Computed properties of Ca2Sc2Si2O (I4/mmm)

The starting structure is a guess, made by putting other elements into a known structure and scaling its cell.

VASP relaxed the cell in r2SCAN, with PBE PAW potentials (O, Si, Ca_sv, Sc_sv), a 520 eV cutoff, Gaussian smearing of 0.1 eV. A copy was also relaxed with PBEsol (VASP) and the machine-learned potential SevenNet-l3i5.

Computing times, on virtual CPUs of a shared Intel Xeon server
Method | k-points | One run
r2SCAN (VASP) | 9×9×9 | 3.7 min on 2 CPUs
PBEsol (VASP) | 9×9×9 | 3.5 min on 1 CPU
LAK (VASP) | 9×9×9 | 12 min on 1 CPU
r2SCAN-L (VASP) | 9×9×9 | 6.2 min on 8 CPUs
sX-LDA (VASP) | 5×5×5 | 23 min on 16 CPUs
HSE06 (VASP) | 8×8×8 | 28 min on 16 CPUs
SevenNet-l3i5 | n/a | under 1 s on 1 CPU
One run is the wall time to compute the 7-atom cell from scratch, at fixed geometry with those k-points, plus any analysis of its bands, orbitals and charges, which differs between methods. HSE06 (VASP) takes its exact exchange from every second k-point along each axis.

The crystal is tetragonal (I4/mmm). Its primitive cell in extended XYZ format, in Å:
7
Lattice="0 -4.3184 0 -4.3184 0 0 2.1592 -2.1592 -7.7118" pbc="T T T"
O 0 0 0
Si -2.159 -2.159 -1.909
Si 0 -4.318 -5.803
Ca -2.159 -2.159 -5.065
Ca 0 -4.318 -2.647
Sc 0 -2.159 0
Sc -2.159 0 0

Ca has 1 O at 2.65 and 5 Si at 3.14 to 3.16 Å; Sc has 2 O at 2.16 and 4 Si at 2.88 Å.

Property | r2SCAN | PBEsol | SevenNet-l3i5
Formation energy (eV/atom) | −1.504 | −1.421 | −1.340
Volume per atom (Å³) | 20.54 | 19.95 | 20.41
Bulk modulus (GPa) | n/a | 75 | 71
Shear modulus (GPa) | n/a | 53 | 36
Debye temperature from elasticity (K) | n/a | 522 | 432
Highest TO phonon at Γ (cm⁻¹) | 450 | 472 | 297

It has no band gap in r2SCAN. It has none in HSE06 either.

At 0 K, r2SCAN finds no imaginary vibration at the zone centre.